Relaxed surfaces of Hf4MoN4 (I4/m)

Miller indices refer to the conventional cell with roughly a = 7.0 Å, c = 4.5 Å. A slab's termination, or an adsorbate's site, needn't be the most stable one. Unless it was free, the lattice is the bulk crystal's, which may come from another functional.

A (310) slab (20 Hf, 5 Mo and 20 N atoms), relaxed in r2SCAN+rVV10:
45
Lattice="4.5094 0 0 2.2547 11.0507 0 0 0 23.9188" pbc="T T F"
N 2.255 4.441 7.333
N 4.509 2.191 7.449
N 2.255 0.007 7.456
N 4.509 6.647 7.457
Hf 2.255 2.245 7.594
Hf 4.509 4.458 7.6
Hf 2.255 6.598 7.634
Hf 2.255 10.987 7.574
Mo 4.509 8.842 7.78
N 4.509 0.05 9.681
N 2.255 2.169 9.693
Mo 2.255 4.419 9.703
Hf 4.509 6.627 9.731
Hf 4.509 11.014 9.72
Hf 4.509 2.249 9.761
N 2.255 6.669 9.764
Hf 2.255 8.874 9.762
N 4.509 8.815 9.871
Hf 2.255 2.19 11.911
Mo 0 0 11.959
N 4.509 2.252 11.95
N 2.255 4.414 11.959
Hf 4.509 4.442 11.955
Hf 2.255 6.609 11.963
N 4.509 6.636 11.96
N 2.255 8.799 11.969
Hf 4.509 8.861 12.008
N 2.255 2.236 14.048
Hf 2.255 0.037 14.198
Hf 4.509 2.176 14.157
Hf 2.255 4.423 14.187
N 4.509 4.381 14.154
Mo 4.509 6.631 14.216
Hf 2.255 8.802 14.158
N 4.509 8.882 14.226
N 2.255 11.001 14.238
Mo 2.255 2.209 16.139
Hf 4.509 0.064 16.345
Hf 4.509 4.453 16.284
Hf 2.255 6.593 16.319
Hf 4.509 8.805 16.325
N 2.255 4.404 16.462
N 2.255 8.859 16.469
N 4.509 11.044 16.463
N 4.509 6.61 16.586

A (001) slab (20 Hf, 5 Mo and 20 N atoms), relaxed in r2SCAN+rVV10:
45
Lattice="6.989 0 0 0 6.989 0 0 0 24.0188" pbc="T T F"
N 4.842 0.708 7.474
N 0.708 2.147 7.474
N 6.281 4.842 7.474
N 2.147 6.281 7.474
Hf 2.729 1.353 7.576
Hf 5.636 2.729 7.576
Hf 1.353 4.26 7.576
Hf 4.26 5.636 7.576
Mo 0 0 7.689
N 2.809 1.364 9.731
N 5.625 2.809 9.731
N 1.364 4.18 9.731
N 4.18 5.625 9.731
Hf 4.928 0.703 9.783
Hf 0.703 2.061 9.783
Mo 3.495 3.495 9.785
Hf 6.287 4.928 9.783
Hf 2.061 6.287 9.783
Mo 0 0 12.009
N 4.845 0.698 12.009
Hf 2.776 1.419 12.009
N 0.698 2.144 12.009
Hf 5.57 2.776 12.009
Hf 1.419 4.213 12.009
N 6.291 4.845 12.009
Hf 4.213 5.57 12.009
N 2.144 6.291 12.009
Hf 4.928 0.703 14.235
Hf 0.703 2.061 14.235
Mo 3.495 3.495 14.234
Hf 6.287 4.928 14.235
Hf 2.061 6.287 14.235
N 2.809 1.364 14.288
N 5.625 2.809 14.288
N 1.364 4.18 14.288
N 4.18 5.625 14.288
Mo 0 0 16.33
Hf 2.729 1.353 16.443
Hf 5.636 2.729 16.443
Hf 1.353 4.26 16.443
Hf 4.26 5.636 16.443
N 4.842 0.708 16.544
N 0.708 2.147 16.544
N 6.281 4.842 16.544
N 2.147 6.281 16.544

A (101) slab (12 Hf, 3 Mo and 12 N atoms), relaxed in r2SCAN+rVV10:
27
Lattice="5.432 0 0 0.9359 5.3508 0 0 0 25.5915" pbc="T T F"
Hf 5.493 2.951 7.618
N 4.534 4.707 7.935
Hf 2.77 1.23 8.265
N 1.774 3.314 8.618
Mo 5.387 0.034 9.053
N 4.481 2.052 9.325
Hf 3.494 3.961 9.71
N 1.837 0.648 10.129
Hf 0.836 2.561 10.535
Hf 3.628 1.197 11.283
N 2.658 3.139 11.646
Hf 1.81 5.137 12.028
N 5.412 1.756 12.45
Mo 4.496 3.778 12.796
N 2.644 0.449 13.142
Hf 1.75 2.419 13.564
N 0.902 4.417 13.946
Hf 4.429 1.009 14.309
Hf 2.725 4.995 15.057
N 0.787 1.557 15.462
Hf 5.499 3.595 15.882
N 3.575 0.154 16.267
Mo 2.67 2.172 16.538
N 1.786 4.243 16.973
Hf 5.287 0.975 17.327
N 4.458 2.85 17.657
Hf 3.499 4.605 17.974

A (100) slab (12 Hf, 3 Mo and 12 N atoms), relaxed in r2SCAN+rVV10:
27
Lattice="4.5094 0 0 0 6.989 0 0 0 24.8088" pbc="T T F"
N 2.255 3.972 7.499
Hf 0 4.061 7.57
N 0 2.092 8.193
Hf 2.255 1.996 8.323
Mo 0 0.128 9.093
Hf 2.255 5.064 9.422
N 0 4.878 9.483
N 2.255 2.856 10.257
Hf 0 2.803 10.357
Hf 2.255 0.723 11.038
N 0 0.734 11.128
Hf 0 5.581 11.61
N 2.255 5.609 11.65
Mo 2.255 3.495 12.404
Hf 0 1.408 13.199
N 2.255 1.38 13.159
N 0 6.255 13.681
Hf 2.255 6.266 13.771
Hf 0 4.186 14.452
N 2.255 4.133 14.552
N 0 2.111 15.326
Hf 2.255 1.926 15.387
Mo 0 6.861 15.716
Hf 2.255 4.993 16.486
N 0 4.897 16.616
Hf 0 2.928 17.238
N 2.255 3.017 17.31

A (111) slab (28 Hf, 7 Mo and 28 N atoms), relaxed in r2SCAN+rVV10:
63
Lattice="8.3175 0 0 -2.4448 7.9501 0 0 0 27.0193" pbc="T T F"
Hf 4.727 0.222 7.712
N -0.61 4.019 7.696
Hf 7.164 2.12 8.288
N 1.746 6.224 8.305
N 6.473 0.065 8.767
Mo 4.197 2.961 8.773
Hf 1.129 4.189 8.751
Hf 6.468 4.982 9.047
N 3.554 0.993 9.208
N 0.541 2.085 9.504
Hf 3.574 6.035 9.469
N 6.022 3.029 9.878
Hf 0.544 6.999 9.89
Mo 5.804 7.929 10.185
N -0.091 4.949 10.412
Hf 5.353 1.005 10.601
Hf 2.302 1.956 10.733
N 5.291 5.888 10.864
Hf -0.604 2.969 11.2
N 2.293 6.922 11.173
Hf 4.678 3.878 11.496
N -0.675 7.898 11.524
Mo 1.714 4.872 11.84
N 4.045 1.862 12.19
Hf -1.269 5.876 12.162
N 1.153 2.818 12.515
Hf 4.053 6.835 12.488
N 6.453 3.876 12.828
Hf 1.077 7.8 12.88
Hf 0.518 0.83 13.168
N 3.509 4.812 13.192
Mo 5.873 1.806 13.51
N 5.792 6.75 13.828
Hf 2.91 2.782 13.851
Hf -0.094 3.762 14.14
N 2.848 7.686 14.192
N 2.275 0.794 14.504
Hf 5.248 4.727 14.532
N 7.701 1.75 14.83
Hf 2.252 5.686 14.857
Mo -0.731 6.69 15.18
N 1.658 3.664 15.495
Hf 4.623 7.684 15.523
Hf 4.032 0.643 15.819
N -1.309 4.64 15.846
N 4.01 5.674 16.155
Hf 1.126 1.656 16.286
Hf 6.393 2.607 16.418
N 1.074 6.613 16.607
Mo 3.497 3.633 16.835
N 5.723 0.583 17.141
Hf 0.439 4.563 17.129
N 2.887 1.527 17.516
Hf 5.727 5.527 17.55
N -0.126 2.619 17.811
Hf 2.833 6.58 17.972
Mo 7.548 0.651 18.246
N 5.273 3.547 18.252
Hf -0.146 7.373 18.268
Hf 4.581 1.492 18.732
N -0.763 5.338 18.714
Hf 7.018 3.39 19.307
N 1.593 7.543 19.323

A (132) slab (28 Hf, 7 Mo and 28 N atoms), relaxed in r2SCAN+rVV10:
63
Lattice="5.432 0 0 -1.6886 12.8459 0 0 0 25.7154" pbc="T T F"
N 0.995 5.724 7.698
Hf 2.8 12.203 7.685
Hf 1.851 1.043 7.86
N 3.701 7.368 8.004
Mo 4.453 2.348 8.272
Hf 1.873 4.05 8.386
Hf 4.628 5.658 8.615
N 3.607 10.57 8.58
N 1.044 12.067 8.724
Hf 1.893 7.095 8.907
N 0.051 0.615 9.081
Hf -0.97 8.76 9.264
N 2.689 2.231 9.47
Mo 1.849 10.261 9.786
N 2.739 5.392 9.967
Hf -0.666 11.751 9.977
N 0.027 6.926 10.268
Hf 3.664 0.512 10.399
Hf 0.883 2.045 10.643
N 2.801 8.405 10.628
Hf 3.631 3.615 10.934
N 0.031 9.941 10.993
Mo 0.919 5.099 11.303
N 1.826 0.269 11.6
Hf 3.695 6.634 11.575
N 4.516 1.842 11.949
Hf 0.99 8.174 11.864
N 1.867 3.311 12.236
Hf 3.695 9.745 12.225
Hf 1.024 11.29 12.516
N 4.532 4.866 12.587
Mo 0 0 12.858
N -0.788 7.98 13.128
Hf 2.72 1.556 13.2
Hf 0.049 3.101 13.491
N 1.876 9.535 13.479
N -0.773 11.004 13.767
Hf 2.753 4.672 13.852
Hf 0.048 6.212 14.141
N 1.917 12.577 14.115
Mo 2.824 7.746 14.413
N 3.712 2.905 14.722
Hf 0.113 9.231 14.781
N 0.942 4.44 15.088
Hf 2.86 10.801 15.073
Hf 0.079 12.334 15.316
N 3.717 5.92 15.447
Hf 4.409 1.095 15.738
N 1.005 7.454 15.748
Mo 1.894 2.585 15.929
N 1.054 10.615 16.246
Hf 4.713 4.086 16.452
N 3.692 12.231 16.635
Hf 1.85 5.751 16.808
N 2.7 0.779 16.992
N 0.137 2.276 17.135
Hf -0.885 7.188 17.101
Hf 1.87 8.796 17.329
Mo -0.71 10.498 17.444
N 0.043 5.478 17.711
Hf 1.892 11.803 17.855
Hf 0.943 0.643 18.03
N 2.749 7.122 18.017

A (121) slab (16 Hf, 4 Mo and 16 N atoms), relaxed in r2SCAN+rVV10 with the first 13 atoms held:
36
Lattice="5.432 0 0 -2.6245 7.8926 0 0 0 25.3054" pbc="T T F"
N 3.697 3.186 11.339
N 3.607 0.013 11.398
N 0.947 4.784 11.352
N -1.7 6.307 11.384
Hf 4.566 1.634 12.638
Hf 1.927 6.351 12.645
Hf 1.817 0.046 12.661
Mo 1.872 3.199 12.653
Hf -0.823 4.764 12.668
N 0.011 0.09 13.921
N 0.137 6.385 13.908
N 2.797 1.613 13.953
N 0.046 3.212 13.967
Hf 3.764 3.211 7.582
Hf 0.93 1.526 7.706
Mo 0.888 4.403 7.742
N 4.585 1.572 8.748
N 1.957 3.029 8.845
N -0.884 4.724 8.838
N 1.771 0.065 8.876
Hf 2.872 1.537 10.042
Hf 2.766 4.759 10.049
Hf 0.014 6.369 9.951
Mo -0.006 0.032 10.134
Hf 0.117 3.172 10.138
Hf 0.98 1.723 15.182
Hf 3.584 3.243 15.185
Hf 0.817 4.883 15.242
Mo -1.7 6.291 15.165
Hf 3.795 0.075 15.345
N 4.629 1.738 16.444
N 1.953 6.372 16.449
N 1.793 3.296 16.532
N -0.864 4.748 16.591
Hf 0.002 3.194 17.638
Hf 2.726 4.932 17.563

A (123) slab (32 Hf, 8 Mo and 32 N atoms), relaxed in r2SCAN+rVV10 with the first 23 atoms held:
72
Lattice="5.432 0 0 -0.9359 14.9672 0 0 0 25.8528" pbc="T T F"
Hf 0.866 1.353 11.576
Hf 1.759 4.386 11.568
Hf 2.68 7.364 11.58
Mo 3.56 10.353 11.572
Hf 4.441 13.342 11.564
N 2.636 2.492 12.233
N 0.799 14.408 12.241
N 4.485 8.423 12.265
N -0.046 11.474 12.257
Mo 3.56 0.562 12.926
Hf 4.441 3.551 12.918
Hf -0.07 6.529 12.931
Hf 0.823 9.563 12.922
Hf 1.744 12.54 12.934
N -0.046 1.683 13.612
N 0.799 4.618 13.595
N 1.7 7.668 13.588
N 3.549 13.6 13.619
Hf 1.744 2.75 14.289
Mo 2.624 5.739 14.281
Hf 3.505 8.728 14.273
Hf 4.426 11.706 14.285
Hf -0.113 14.739 14.277
Hf 2.93 0.792 7.646
Hf 0.829 12.767 7.643
Mo 0.134 9.746 7.849
N 2.613 13.839 8.13
N 1.004 7.932 8.202
N 1.787 10.976 8.205
N 4.502 1.89 8.252
Hf 0.799 2.932 8.843
Hf 3.539 12.012 8.832
Hf 1.815 6.059 8.914
Hf 2.69 9.047 8.908
Mo -0.932 14.949 8.88
N 1.832 1.148 9.514
N 2.596 4.119 9.504
N 3.516 7.075 9.537
N 0.01 13.054 9.577
Hf -0.11 8.147 10.128
Hf 3.576 2.32 10.177
Hf 0.819 11.114 10.238
Hf 1.769 14.21 10.249
Mo 4.413 5.198 10.255
N 0.007 3.258 10.85
N 0.883 6.291 10.838
N 1.74 9.219 10.905
N 2.635 12.272 10.874
N 3.561 3.803 14.951
N 4.483 6.883 15.036
N -0.127 9.815 15.005
N 0.752 12.842 14.997
Hf 4.428 1.862 15.59
Hf -0.117 4.938 15.602
Mo 1.775 10.905 15.596
Hf 2.612 13.787 15.664
Hf 0.863 8.047 15.759
N 0.708 3.036 16.262
N 3.59 12.021 16.334
N 4.373 14.953 16.335
N 2.683 8.977 16.364
Hf 4.358 10.103 16.937
Mo 1.704 1.176 16.982
Hf 2.627 3.944 16.953
Hf 3.649 7.079 16.993
Hf -0.033 13.17 17.017
N -0.248 8.261 17.497
N 4.305 5.09 17.568
N 1.689 14.241 17.596
N 3.59 2.224 17.721
Hf 4.229 0.316 18.214
Hf -0.123 3.376 18.19

A (112) slab (40 Hf, 10 Mo and 40 N atoms), relaxed in r2SCAN+rVV10:
90
Lattice="5.432 0 0 0 19.768 0 0 0 25.2564" pbc="T T F"
Mo 0.137 19.669 7.817
N 1.007 17.808 7.924
Hf 0.826 2.906 8.027
N 0.996 7.81 8.076
Hf 0.882 12.774 8.051
N 1.773 1.049 8.349
Hf 1.819 5.927 8.423
N 1.879 10.976 8.427
Hf 1.795 15.884 8.399
N 2.577 3.881 8.668
Hf 2.526 8.926 8.732
N 2.561 13.842 8.675
Hf 2.673 18.823 8.795
Hf 3.528 1.976 9.094
N 3.497 6.948 9.104
Hf 3.557 12.031 9.184
N 3.511 16.772 9.166
Mo 4.404 14.779 9.531
Mo 4.398 4.926 9.578
Hf 5.307 7.798 9.827
Hf 5.308 17.78 9.862
N 5.41 2.949 9.971
N 0.033 12.849 10.004
N 0.87 15.844 10.312
Hf 0.803 0.921 10.385
N 0.861 5.943 10.353
Hf 0.867 10.862 10.407
N 1.697 8.859 10.696
Hf 1.76 3.966 10.818
Hf 1.765 13.881 10.834
N 1.735 18.73 10.794
N 2.627 1.979 11.164
Hf 2.663 6.941 11.229
N 2.634 11.896 11.204
Hf 2.671 16.813 11.238
Mo 3.576 9.883 11.573
Mo 3.571 19.752 11.639
Hf 4.422 2.956 11.97
N 4.498 7.882 12.005
Hf 4.454 12.861 12.007
N 4.493 17.751 11.999
N 5.381 1.014 12.434
Hf 5.339 5.91 12.436
N 5.393 10.907 12.436
Hf 5.364 15.807 12.415
N 0.792 3.919 12.82
Hf 0.846 8.916 12.82
N 0.804 13.812 12.822
Hf 0.821 18.787 12.842
Hf 1.731 1.965 13.249
N 1.686 6.944 13.252
Hf 1.762 11.87 13.287
N 1.692 16.843 13.258
Mo 2.613 14.842 13.618
Mo 2.609 4.943 13.683
Hf 3.522 7.885 14.028
Hf 3.514 17.781 14.018
N 3.551 2.931 14.052
N 3.558 12.847 14.092
Hf 4.42 0.945 14.422
Hf 4.425 10.86 14.439
N 4.449 15.864 14.462
N 4.487 5.967 14.561
Hf 5.318 3.964 14.849
N 5.324 8.883 14.903
Hf 5.381 13.905 14.871
N 5.315 18.75 14.944
N 0.72 1.977 15.253
N 0.775 11.877 15.285
Hf 0.878 7.028 15.43
Hf 0.877 16.814 15.395
Mo 1.781 0.047 15.725
Mo 1.787 9.9 15.678
Hf 2.628 2.795 16.072
N 2.674 17.822 16.091
N 2.688 7.878 16.153
Hf 2.657 12.85 16.162
Hf 3.659 5.9 16.524
Hf 3.512 15.771 16.461
N 3.624 0.984 16.581
N 3.608 10.945 16.588
N 4.306 3.85 16.829
Hf 4.366 8.899 16.834
N 4.412 13.777 16.907
Hf 4.39 18.71 16.858
Hf 5.303 2.052 17.206
N 5.189 7.016 17.181
Hf 5.359 11.92 17.23
N 5.177 16.786 17.332
Mo 0.616 14.925 17.44

A (321) slab (24 Hf, 6 Mo and 24 N atoms), relaxed in r2SCAN+rVV10:
54
Lattice="5.432 0 0 0.7527 11.385 0 0 0 25.3304" pbc="T T F"
Hf 0.743 1.597 7.677
N 3.975 8.819 7.846
N 4.465 0.607 8.03
Hf 1.72 4.726 7.954
N 5.399 3.513 8.374
Mo 2.684 7.556 8.452
Hf 3.654 10.739 8.492
N 0.799 6.44 8.739
Hf 3.566 2.379 8.904
Hf 4.471 5.327 9.295
N 1.825 1.184 9.447
Hf 5.382 8.337 9.457
N 2.582 4.188 9.808
Mo 5.435 0.063 9.991
N 3.589 7.186 10.238
Hf 0.839 2.978 10.417
N 4.364 10.203 10.469
Hf 1.743 6.025 10.77
Hf 2.563 9.052 11.035
N 5.361 4.887 11.241
Hf 2.702 0.697 11.374
N 0.753 7.905 11.546
Mo 3.555 3.669 11.752
N 1.698 10.888 11.97
Hf 4.439 6.726 12.133
N 1.734 2.486 12.362
Hf 5.304 9.765 12.44
Hf 5.377 1.323 12.891
N 3.515 8.602 12.969
Hf 0.81 4.361 13.197
N 3.551 0.199 13.361
Mo 1.694 7.419 13.579
N 4.496 3.183 13.785
Hf 2.547 10.391 13.957
N 5.319 6.201 14.09
Hf 2.686 2.036 14.295
Hf 3.506 5.062 14.56
N 0.885 0.885 14.861
Hf 4.41 8.11 14.914
N 1.66 3.901 15.092
Mo 5.246 11.025 15.339
N 2.667 6.899 15.522
Hf 5.299 2.751 15.874
N 3.424 9.904 15.884
Hf 0.778 5.761 16.035
Hf 1.683 8.708 16.426
N 4.45 4.647 16.591
Hf 1.595 0.348 16.838
Mo 2.564 3.532 16.878
N 5.282 7.575 16.957
N 0.784 10.481 17.3
Hf 3.529 6.361 17.376
N 1.273 2.269 17.485
Hf 4.506 9.491 17.653
